Relaxed structures from a DFT study of the gas-phase oxidative addition Ir(CH2CHCH2)(CO)2 + SiH2Cl2 → IrH(CH2CHCH2)(SiHCl2)(CO)2

They can include metastable forms and fragments. Learned potentials proposed many of the starting structures.

A free molecule (5 C, 2 Cl, 7 H, 1 Ir, 2 O and 1 Si atoms, singlet), relaxed in ωB97X-D3(BJ):
18
pbc="F F F"
Ir 0.249 0.391 0.02
C -1.802 1.21 0.8
H -2.088 2.247 0.607
H -1.803 0.9 1.848
C -1.946 0.263 -0.222
H -2.27 0.606 -1.209
C -1.383 -1.056 -0.102
H -1.446 -1.708 -0.977
H -1.483 -1.584 0.852
C 1.434 1.891 -0.005
O 2.145 2.777 -0.064
C 0.691 -0.238 1.832
O 0.985 -0.637 2.853
Cl 2.253 -2.681 0.209
Si 1.712 -1.097 -1.022
H 1.191 -1.762 -2.235
Cl 3.497 -0.241 -1.628
H 0.065 0.716 -1.557
